Relaxed surfaces of Nb3O (R-3c)

Miller indices refer to the conventional cell with roughly a = 5.3 Å, c = 15.1 Å. A slab's termination, or an adsorbate's site, needn't be the most stable one. Unless it was free, the lattice is the bulk crystal's, which may come from another functional.

A (11-23) slab (60 Nb and 20 O atoms), relaxed in r2SCAN+rVV10:
80
Lattice="5.8336 0 0 -1.1454 17.4989 0 0 0 26.3613" pbc="T T F"
O -0.588 15.449 7.39
O 3.57 0.236 8.296
O 0.136 8.915 8.293
Nb -0.045 4.185 8.365
Nb 3.492 15.721 8.394
Nb 0.546 16.734 8.43
Nb 2.435 13.072 8.459
Nb 2.672 2.256 8.603
Nb 0.966 6.751 8.592
Nb 4.076 7.949 8.645
Nb 5.036 10.92 8.623
Nb -0.126 13.865 8.603
Nb 5.471 1.107 8.709
Nb 3.305 5.181 8.658
Nb 2.036 9.689 8.688
O 3.173 11.341 9.394
O 0.864 2.646 9.466
Nb 3.602 0.188 10.554
Nb 0.123 8.923 10.587
Nb 0.829 11.733 10.749
O -0.009 13.859 10.749
Nb 1.899 14.79 10.743
Nb 4.282 2.98 10.8
Nb 1.554 4.197 10.79
O 3.436 5.126 10.817
Nb 5.36 6.019 10.844
Nb 3.931 12.935 10.789
Nb -0.896 16.016 10.804
Nb 2.558 7.212 10.872
Nb 1.123 1.301 11.045
Nb 3.462 10.05 11.047
O 0.531 7.533 12.049
O 2.914 16.288 11.983
Nb 0.056 13.862 12.892
Nb 3.52 5.112 12.962
Nb 5.076 0.341 13.166
O 1.145 1.256 13.181
Nb 3.049 2.171 13.195
Nb 0.195 3.378 13.198
Nb 4.406 7.908 13.189
Nb 1.577 9.091 13.201
O 3.49 10.006 13.181
Nb -0.432 10.92 13.16
Nb 2.573 12.103 13.172
Nb 0.951 16.633 13.163
Nb 3.459 14.899 13.399
Nb 1.09 6.149 13.469
O 0.615 12.478 14.313
O 4.065 3.723 14.378
Nb 1.168 1.211 15.316
Nb 3.517 9.961 15.315
Nb 4.421 12.799 15.489
Nb 1.619 13.992 15.517
O 3.543 14.885 15.544
Nb 2.041 3.995 15.557
Nb 5.08 5.221 15.618
O 1.154 6.152 15.612
Nb 3.048 7.076 15.572
Nb 0.316 8.278 15.613
Nb -0.409 15.814 15.571
Nb 2.697 17.031 15.561
Nb 4.522 2.324 15.807
Nb 1.022 11.088 15.774
O 0.282 17.365 16.895
O 3.806 8.67 16.967
Nb 2.654 1.405 17.652
Nb 1.943 9.091 17.738
Nb 4.943 10.322 17.674
Nb 2.903 12.062 17.717
Nb 3.674 14.83 17.704
Nb 5.453 0.256 17.758
Nb 1.271 6.146 17.758
Nb 0.179 13.26 17.769
Nb 0.6 3.277 17.931
Nb 4.544 6.939 17.902
Nb 3.487 4.29 17.967
Nb 1.19 15.826 17.997
O 4.555 2.276 18.066
O 1.009 11.096 18.068
O 1.734 4.562 18.971

A (10-14) slab (24 Nb and 8 O atoms), relaxed in r2SCAN+rVV10:
32
Lattice="5.2297 0 0 0 7.8346 0 0 0 25.3134" pbc="T T F"
Nb 0.621 1.44 7.881
Nb 4.609 5.357 7.881
O 2.518 0.549 8.31
O 2.712 4.466 8.31
Nb 3.394 2.461 8.504
Nb 1.836 6.378 8.504
Nb 0.95 3.679 9.265
Nb 4.279 7.597 9.265
Nb 1.72 0.813 10.359
Nb 3.509 4.73 10.359
Nb 4.403 1.973 11.123
Nb 0.827 5.891 11.123
O 0.072 3.888 11.245
O 5.158 7.806 11.245
Nb 1.878 3.13 12.121
Nb 3.352 7.048 12.121
Nb 0.737 0.36 13.193
Nb 4.493 4.278 13.193
O 2.687 3.52 14.068
O 2.543 7.437 14.068
Nb 3.441 1.517 14.191
Nb 1.788 5.435 14.191
Nb 0.895 2.678 14.954
Nb 4.335 6.595 14.954
Nb 3.565 3.729 16.049
Nb 1.665 7.646 16.049
Nb 4.451 1.03 16.81
Nb 0.779 4.947 16.81
O 0.097 2.942 17.004
O 5.133 6.859 17.004
Nb 1.994 2.051 17.433
Nb 3.236 5.968 17.433

A (01-15) slab (60 Nb and 20 O atoms), relaxed in r2SCAN+rVV10:
80
Lattice="5.2297 0 0 0 18.0989 0 0 0 27.2705" pbc="T T F"
Nb 4.504 2.793 7.644
Nb 1.681 6.07 7.982
O 2.16 8.066 8.03
Nb 4.34 15.322 8.024
O 0.041 17.187 8.078
Nb 1.047 0.899 8.288
O 2.887 1.853 8.504
Nb 3.207 9.78 8.736
Nb 4.301 4.96 8.772
Nb 1.327 14.009 8.946
O 5.046 10.639 9.224
Nb 3.686 17.994 9.167
Nb 1.696 3.511 9.281
Nb 0.618 8.619 9.272
Nb 4.208 12.575 9.365
Nb 3.444 7.35 9.774
Nb 1.187 16.569 9.817
Nb 1.523 11.359 10.308
Nb 4.124 2.396 10.355
O 0.108 4.216 10.539
Nb 3.742 15.108 10.543
O 2.637 13.239 10.56
Nb 1.028 6.113 10.696
Nb 1.32 1.015 11.171
Nb 4.219 10.145 11.247
Nb 3.711 4.957 11.676
Nb 1.024 14.007 11.689
O 2.679 6.834 11.784
Nb 1.724 8.768 11.828
O 5.212 15.858 11.835
Nb 4.123 17.691 11.787
Nb 1.182 3.589 12.347
Nb 3.678 12.638 12.399
Nb 4.298 7.576 12.882
Nb 1.584 16.619 12.896
O 2.623 0.372 12.997
O 0.095 9.408 13.042
Nb 3.712 2.199 13.056
Nb 1.047 11.291 13.137
Nb 1.562 6.195 13.635
Nb 4.099 15.244 13.635
Nb 1.047 1.098 14.133
O 0.095 2.982 14.229
Nb 3.712 10.191 14.214
O 2.623 12.017 14.274
Nb 4.298 4.814 14.389
Nb 1.584 13.869 14.374
Nb 1.182 8.8 14.924
Nb 3.678 17.85 14.872
Nb 1.724 3.621 15.443
O 5.212 14.63 15.436
O 2.679 5.555 15.487
Nb 4.123 12.797 15.484
Nb 3.711 7.432 15.594
Nb 1.024 16.481 15.582
Nb 4.219 2.245 16.023
Nb 1.32 11.374 16.1
Nb 1.028 6.277 16.574
O 0.108 8.173 16.731
Nb 3.742 15.38 16.728
O 2.637 17.25 16.71
Nb 4.124 9.994 16.915
Nb 1.523 1.03 16.962
Nb 3.444 5.039 17.496
Nb 1.187 13.92 17.454
Nb 4.208 17.914 17.906
O 5.046 1.75 18.046
Nb 0.618 3.77 17.999
Nb 1.696 8.878 17.989
Nb 3.686 12.494 18.103
Nb 1.327 16.479 18.324
Nb 3.207 2.61 18.535
Nb 4.301 7.43 18.498
O 2.887 10.536 18.767
Nb 1.047 11.491 18.983
O 2.16 4.323 19.24
O 0.041 13.301 19.192
Nb 4.34 15.167 19.246
Nb 1.681 6.32 19.289
Nb 4.504 9.596 19.627

A (11-26) slab (72 Nb and 24 O atoms), relaxed in r2SCAN+rVV10:
96
Lattice="7.8346 0 0 0.8529 16.7167 0 0 0 25.6123" pbc="T T F"
O 6.975 13.612 7.185
O 1.589 1.677 7.407
O 4.953 1.772 7.487
Nb 7.365 9.169 7.727
Nb 0.747 7.158 7.886
Nb 3.253 0.673 7.956
Nb 6.594 11.841 8.068
Nb 5.427 14.627 8.072
Nb 2.076 3.452 8.267
Nb 4.731 3.346 8.714
Nb 7.956 14.74 8.741
Nb 1.219 11.653 8.847
Nb 5.858 0.602 8.908
O 1.607 5.42 8.927
Nb 3.564 6.274 8.888
Nb 2.363 9.036 8.937
O 2.115 13.559 9.05
O 5.524 5.292 9.123
Nb 0.584 1.294 9.216
Nb 4.992 9.855 9.296
Nb 3.971 12.477 9.597
Nb 7.446 4.205 9.693
Nb 6.29 7.195 9.669
Nb 2.836 15.421 9.72
Nb 3.371 1.539 10.541
Nb 7.715 9.955 10.546
Nb 1.003 6.896 10.568
Nb 5.354 15.321 10.592
Nb 6.605 12.772 10.659
Nb 2.359 4.388 10.78
O 1.386 0.457 10.938
O 5.369 0.484 10.978
O 1.774 8.834 10.963
O 5.721 8.835 10.966
Nb 4.946 5.044 11.22
Nb 1.391 13.375 11.152
Nb 3.773 7.68 11.367
Nb 8.119 16.026 11.412
Nb 6.168 2.336 11.464
Nb 2.642 10.689 11.49
Nb 0.883 2.106 12.234
Nb 5.196 10.478 12.269
Nb 7.676 5.024 12.406
Nb 4.114 13.42 12.372
Nb 6.51 7.795 12.574
Nb 3.002 16.169 12.599
O 1.756 3.947 12.846
O 5.638 3.957 12.826
O 2.117 12.37 12.786
O 5.999 12.38 12.767
Nb 4.754 0.159 13.013
Nb 1.245 8.532 13.039
Nb 3.642 2.907 13.24
Nb 7.914 11.303 13.207
Nb 2.559 5.849 13.343
Nb 6.872 14.222 13.379
Nb 5.113 5.638 14.123
Nb 1.588 13.991 14.148
Nb 7.471 0.301 14.2
Nb 3.982 8.647 14.245
Nb 2.809 11.284 14.392
Nb 6.364 2.952 14.461
O 2.034 7.492 14.646
O 5.981 7.493 14.649
O 2.387 15.843 14.635
O 6.369 15.87 14.674
Nb 5.397 11.94 14.832
Nb 2.401 1.006 15.02
Nb 1.151 3.556 14.954
Nb 6.752 9.432 15.045
Nb 7.874 6.372 15.067
Nb 4.385 14.788 15.072
Nb 4.919 0.907 15.892
Nb 1.465 9.132 15.943
Nb 8.143 12.122 15.919
Nb 3.785 3.85 16.015
Nb 2.763 6.472 16.317
Nb 7.172 15.033 16.397
O 2.231 11.035 16.489
O 5.641 2.769 16.563
Nb 5.393 7.291 16.675
Nb 4.192 10.053 16.724
O 6.148 10.907 16.686
Nb 1.897 15.726 16.704
Nb 6.536 4.674 16.765
Nb 7.634 1.587 16.871
Nb 3.024 12.982 16.899
Nb 5.679 12.875 17.345
Nb 2.329 1.7 17.54
Nb 1.161 4.487 17.544
Nb 7.008 9.17 17.726
Nb 4.502 15.654 17.656
Nb 0.391 7.158 17.885
O 2.803 14.555 18.126
O 6.166 14.65 18.205
O 0.78 2.716 18.427

A (1 0 -1 10) slab (48 Nb and 16 O atoms), relaxed in r2SCAN+rVV10 with the first 22 atoms held:
64
Lattice="5.2297 0 0 0 15.9005 0 0 0 26.154" pbc="T T F"
Nb 0.85 2.574 11.407
Nb 1.764 10.524 11.407
O 0 7.3 11.655
O 2.615 15.251 11.655
Nb 3.465 4.077 11.904
Nb 4.379 12.027 11.904
Nb 0.914 5.475 12.366
Nb 1.701 13.426 12.366
Nb 3.465 6.874 12.829
Nb 4.379 14.824 12.829
O 0 3.65 13.077
O 2.615 11.6 13.077
Nb 1.764 0.426 13.325
Nb 0.85 8.377 13.325
Nb 4.316 1.825 13.788
Nb 3.529 9.775 13.788
Nb 1.764 3.224 14.25
Nb 0.85 11.174 14.25
O 0 0 14.499
O 2.615 7.95 14.499
Nb 4.379 4.727 14.747
Nb 3.465 12.677 14.747
O 5.198 2.546 7.573
Nb 1.978 15.503 8.146
Nb 4.482 0.714 8.249
Nb 0.641 7.581 8.172
Nb 3.366 8.874 8.357
Nb 1.697 2.197 8.519
Nb 0.819 10.152 8.509
O 2.536 6.803 8.779
O 0.058 14.711 8.771
Nb 4.378 3.548 9.114
Nb 3.345 11.539 9.193
Nb 1.721 4.983 9.639
Nb 0.846 12.915 9.616
Nb 4.284 6.37 9.927
Nb 3.523 14.286 9.915
O 2.603 3.08 10.241
O 0.003 11.043 10.253
Nb 1.782 7.759 10.586
Nb 0.825 15.716 10.584
Nb 3.45 1.18 10.834
Nb 4.422 9.145 10.877
Nb 1.807 6.106 15.277
Nb 0.835 14.071 15.32
Nb 4.397 7.492 15.568
Nb 3.44 15.435 15.57
O 2.618 4.207 15.901
O 5.218 12.17 15.913
Nb 0.908 0.965 16.239
Nb 1.669 8.881 16.227
Nb 3.46 2.336 16.538
Nb 4.335 10.268 16.515
Nb 0.73 3.712 16.961
Nb 1.763 11.703 17.04
O 2.673 0.54 17.383
O 5.151 8.447 17.375
Nb 3.434 5.099 17.645
Nb 4.312 13.054 17.635
Nb 0.751 6.377 17.797
Nb 1.867 14.537 17.905
Nb 3.256 7.67 17.982
Nb 4.593 15.648 18.008
O 2.583 12.705 18.581

A (21-37) slab (48 Nb and 16 O atoms), relaxed in r2SCAN+rVV10 with the first 24 atoms held:
64
Lattice="9.4197 0 0 0.7423 9.3904 0 0 0 25.3395" pbc="T T F"
O 1.097 1.725 10.731
Nb 1.982 8.961 10.832
Nb 8.38 1.598 11.033
Nb 9.512 6.742 11.267
O 3.646 7.705 11.4
Nb 7.199 8.667 11.533
Nb 7.589 4.42 11.766
Nb 5.31 6.448 11.967
O 5.452 4.294 12.068
Nb 5.594 2.139 12.169
Nb 3.316 4.167 12.37
Nb 4.448 9.311 12.603
O 7.259 0.882 12.736
Nb 1.392 1.845 12.869
Nb 2.524 6.989 13.103
Nb 9.665 9.016 13.304
O 9.807 6.862 13.405
Nb 0.53 4.707 13.505
Nb 7.671 6.735 13.706
Nb 8.061 2.488 13.94
O 2.194 3.451 14.073
Nb 5.747 4.413 14.206
Nb 6.137 0.166 14.439
Nb 3.858 2.194 14.641
O 0.009 0.033 7.5
O 2.579 5.94 7.86
Nb 2.221 8.136 8.039
Nb 3.227 0.766 8.051
Nb 4.671 6.058 8.142
Nb 2.675 3.836 8.459
Nb 0.699 1.612 8.587
Nb 0.568 5.983 8.59
O 4.315 2.485 8.729
Nb 7.883 3.315 9.045
Nb 8.97 8.8 8.996
Nb 5.896 1.259 9.399
O 6.926 8.528 9.403
Nb 7.125 6.449 9.584
Nb 4.84 8.3 9.723
Nb 5.235 4.06 9.915
O 8.699 5.091 9.995
Nb 2.837 6.126 10.187
Nb 3.185 1.884 10.518
Nb 0.917 3.865 10.621
O 4.059 0.04 14.718
Nb 4.942 7.295 14.873
Nb 2.673 9.309 14.937
Nb 3.054 5.062 15.259
O 6.614 6.084 15.45
Nb 0.639 7.13 15.57
Nb 1.008 2.867 15.747
Nb 8.144 4.697 15.91
Nb 8.665 0.53 16.111
O 8.343 2.622 16.102
Nb 6.179 2.331 16.326
Nb 7.403 7.867 16.453
O 1.578 8.734 16.745
Nb 4.426 0.14 16.886
Nb 5.411 5.37 17.006
Nb 3.206 7.393 17.031
Nb 3.78 3.194 17.284
Nb 1.282 5.104 17.262
Nb 2.096 1.081 17.374
O 3.404 5.387 17.642

A (10-10) slab (42 Nb and 14 O atoms), relaxed in r2SCAN+rVV10:
56
Lattice="5.2297 0 0 0 14.9745 0 0 0 23.9113" pbc="T T F"
O 5.149 4.929 7.442
O 0.081 12.417 7.442
Nb 1.489 1.155 7.624
Nb 1.591 6.23 7.605
Nb 3.741 8.642 7.624
Nb 3.639 13.717 7.605
Nb 3.399 3.946 7.705
Nb 1.831 11.434 7.705
Nb 4.21 6.313 8.816
Nb 1.019 13.8 8.816
Nb 4.254 1.147 8.877
O 2.527 2.467 8.913
Nb 0.976 8.635 8.877
O 2.703 9.954 8.913
Nb 0.728 3.711 9.001
Nb 4.501 11.199 9.001
Nb 1.75 6.169 10.31
Nb 3.48 13.657 10.31
O 0.046 7.476 10.435
O 5.183 14.963 10.435
Nb 1.774 1.184 10.508
Nb 3.443 3.622 10.534
Nb 3.455 8.672 10.508
Nb 1.787 11.109 10.534
Nb 4.398 6.164 11.878
Nb 0.832 13.651 11.878
Nb 4.396 1.248 11.956
Nb 0.832 3.819 12.033
O 2.615 4.991 11.956
Nb 0.834 8.735 11.956
Nb 4.398 11.306 12.033
O 2.615 12.479 11.956
Nb 1.774 1.311 13.403
Nb 1.787 6.361 13.377
Nb 3.455 8.799 13.403
Nb 3.443 13.848 13.377
O 5.183 2.507 13.476
O 0.046 9.995 13.476
Nb 3.48 3.814 13.602
Nb 1.75 11.301 13.602
Nb 4.501 6.272 14.91
Nb 0.728 13.759 14.91
O 2.527 0.028 14.998
Nb 4.254 1.348 15.034
O 2.703 7.516 14.998
Nb 0.976 8.836 15.034
Nb 1.019 3.67 15.095
Nb 4.21 11.158 15.095
Nb 1.831 6.036 16.206
Nb 3.399 13.524 16.206
Nb 1.489 1.341 16.288
Nb 3.639 3.753 16.307
Nb 3.741 8.828 16.288
Nb 1.591 11.241 16.307
O 0.081 5.053 16.469
O 5.149 12.541 16.469

A (21-31) slab (84 Nb and 28 O atoms), relaxed in r2SCAN+rVV10:
112
Lattice="11.6673 0 0 -1.1987 11.916 0 0 0 26.6851" pbc="T T F"
O 6.536 4.077 7.222
Nb 1.825 0.053 7.597
Nb 6.685 6.09 7.637
Nb 6.467 11.905 7.585
Nb 0.942 5.869 7.652
O 11.548 0.223 8.13
O 5.769 0.291 8.183
Nb 2.372 3.385 8.274
Nb 8.116 3.438 8.252
Nb 7.711 9.31 8.298
Nb 1.907 9.368 8.319
Nb 3.326 6.419 8.76
Nb 9.079 6.446 8.768
Nb 3.919 0.84 8.889
Nb 9.749 0.844 8.87
Nb 5.326 4.037 8.914
O 3.863 8.439 8.897
O 9.713 8.422 8.872
Nb 11.205 4.096 9.065
Nb 4.513 10.404 9.283
Nb 10.354 10.377 9.267
Nb 0.111 7.536 9.559
Nb 5.91 7.659 9.647
Nb 0.805 1.603 9.673
O 9.217 4.527 9.723
Nb 6.754 1.542 9.772
O 3.448 4.509 9.777
Nb 6.98 10.644 10.436
Nb 1.129 10.655 10.429
Nb 7.311 5.088 10.521
Nb 1.52 5.09 10.554
O 8.725 0.757 10.734
O 3.074 0.688 10.806
Nb 2.945 8.276 10.874
Nb 8.806 8.28 10.869
Nb 3.388 2.757 11.038
Nb 9.217 2.785 11.022
Nb 4.38 5.768 11.503
Nb 10.218 5.793 11.524
Nb 9.542 11.862 11.617
O 1.174 8.93 11.746
O 7.004 8.902 11.723
Nb 3.707 11.89 11.665
Nb 0.014 2.989 12.146
Nb 5.852 2.979 12.167
Nb -0.787 9.3 12.317
Nb 5.041 9.283 12.315
O 0.555 5.003 12.47
O 6.377 4.992 12.461
Nb 1.908 0.641 12.591
Nb 7.745 0.637 12.627
Nb 1.056 7.025 12.768
Nb 6.886 7.011 12.767
O -0.002 1.155 13.325
Nb 2.523 4.204 13.343
Nb 8.362 4.225 13.337
Nb 2.112 10.007 13.342
Nb 7.941 9.986 13.348
O 5.835 1.14 13.361
Nb 3.579 7.186 13.917
Nb 9.417 7.2 13.918
Nb 3.926 1.654 14.094
Nb 9.756 1.659 14.059
O 4.08 9.209 14.215
O 9.925 9.219 14.224
Nb -0.406 4.928 14.37
Nb 5.422 4.911 14.368
Nb 4.621 11.223 14.54
Nb 10.451 11.233 14.518
O 3.461 5.281 14.939
Nb 0.928 2.322 15.02
O 9.299 5.309 14.962
Nb 6.76 2.349 15.069
Nb 0.255 8.443 15.182
Nb 6.084 8.418 15.161
Nb 1.247 11.454 15.647
Nb 7.085 11.427 15.663
Nb 1.69 5.935 15.811
Nb 7.496 5.931 15.816
O 2.76 1.607 15.879
O 8.776 1.538 15.951
Nb 3.115 9.121 16.131
Nb 9.322 3.567 16.249
Nb 8.991 9.123 16.164
Nb 3.506 3.556 16.256
Nb 10.747 0.753 16.914
O 1.187 9.703 16.908
Nb 5.029 0.692 17.012
Nb 10.393 6.552 17.038
O 7.085 9.684 16.962
Nb 4.524 6.675 17.126
Nb 0.122 3.807 17.402
Nb 5.949 3.834 17.418
Nb 5.097 10.115 17.62
Nb 1.915 1.455 17.797
Nb 7.752 1.451 17.815
O 0.772 5.773 17.789
O 6.589 5.789 17.813
Nb -0.691 10.174 17.771
Nb 1.308 7.792 17.925
Nb 7.223 7.765 17.917
Nb 2.728 4.843 18.366
Nb 8.592 4.901 18.387
Nb 2.263 10.826 18.411
Nb 8.187 10.773 18.433
O 0.064 2.004 18.502
O 5.953 2.073 18.555
Nb 9.617 8.122 19.048
Nb 3.693 8.342 19.033
Nb 4.009 2.242 19.088
Nb 9.835 2.306 19.1
O 9.766 10.135 19.463

A (10-11) slab (36 Nb and 12 O atoms), relaxed in r2SCAN+rVV10:
48
Lattice="5.2297 0 0 0 10.4296 0 0 0 27.7852" pbc="T T F"
Nb 1.557 0.176 7.714
O 2.573 1.881 8.359
O 5.209 7.15 8.46
Nb 3.377 8.315 8.567
Nb 0.732 3.053 8.653
Nb 4.316 0.692 8.842
Nb 1.616 6.019 8.841
Nb 3.38 3.434 9.646
Nb 0.852 8.712 9.595
Nb 4.375 6.25 10.171
Nb 1.815 1.062 10.284
O 2.617 5.196 10.6
O 0.002 10.407 10.672
Nb 0.844 4.119 11.059
Nb 3.489 9.289 11.06
Nb 4.469 1.679 11.672
Nb 1.847 6.879 11.653
Nb 3.477 4.471 12.527
Nb 0.895 9.672 12.537
O 0.057 3.238 12.845
O 2.677 8.437 12.844
Nb 1.891 2.075 13.095
Nb 4.517 7.275 13.087
Nb 0.937 4.894 13.893
Nb 3.577 10.109 13.893
Nb 4.517 2.514 14.698
Nb 1.891 7.714 14.69
O 2.677 1.352 14.941
O 0.057 6.551 14.941
Nb 0.895 0.117 15.248
Nb 3.477 5.318 15.258
Nb 1.847 2.91 16.132
Nb 4.469 8.11 16.113
Nb 3.489 0.5 16.726
Nb 0.844 5.67 16.727
O 0.002 9.811 17.113
O 2.617 4.593 17.185
Nb 1.815 8.727 17.501
Nb 4.375 3.538 17.614
Nb 3.38 6.355 18.139
Nb 0.852 1.077 18.19
Nb 1.616 3.77 18.944
Nb 4.316 9.097 18.943
Nb 0.732 6.736 19.132
Nb 3.377 1.474 19.219
O 5.209 2.639 19.325
O 2.573 7.908 19.426
Nb 1.557 9.613 20.071

A (21-31) slab (42 Nb and 14 O atoms), relaxed in r2SCAN+rVV10 with the first 21 atoms held:
56
Lattice="5.8336 0 0 -1.1987 11.916 0 0 0 26.5159" pbc="T T F"
Nb 3.203 2.665 11.258
Nb 4.538 5.402 11.514
O 1.145 8.709 11.642
Nb 4.785 0.1 11.77
Nb 0.286 2.837 12.026
Nb -0.723 9.556 12.323
O 0.573 4.928 12.492
Nb 1.868 0.3 12.661
Nb 0.859 7.019 12.959
Nb 2.194 9.757 13.215
O 0 1.148 13.343
Nb 2.441 4.454 13.471
Nb 3.776 7.192 13.726
Nb 3.966 1.995 14.024
O 4.062 9.283 14.193
Nb 5.358 4.655 14.362
Nb 4.349 11.374 14.659
Nb 1.049 2.195 14.915
O 3.49 5.502 15.043
Nb 0.097 8.809 15.171
Nb 1.432 11.546 15.427
O 0.77 3.929 7.462
Nb 0.69 11.528 7.727
Nb 0.858 5.861 8.123
O 5.786 0.048 8.227
Nb 2.003 8.937 8.406
Nb 2.34 3.284 8.528
Nb 3.731 6.166 8.754
Nb 3.974 0.728 8.92
Nb 5.316 3.601 9.037
O 3.972 8.205 9.023
Nb 4.408 10.249 9.462
Nb 0.984 1.189 9.813
O 3.517 4.379 9.927
Nb 0.039 7.726 9.979
Nb 1.314 10.473 10.36
Nb 1.638 5.219 10.639
O 2.931 0.63 10.791
Nb 2.973 7.925 10.923
Nb 1.651 6.371 15.736
O 2.897 1.731 15.9
Nb 2.973 8.959 16.013
Nb 3.139 3.817 16.274
Nb 4.628 6.461 16.735
O 1.154 9.897 16.751
Nb 4.776 1.303 16.989
Nb 0.426 4.06 17.222
Nb -0.792 10.804 17.318
O 0.681 6.125 17.696
Nb 1.798 1.582 17.778
Nb 0.773 8.229 17.943
Nb 2.21 11.071 18.16
Nb 2.641 6.047 18.44
O 0.012 2.408 18.46
Nb 3.885 8.648 18.473
Nb 3.941 3.441 18.657
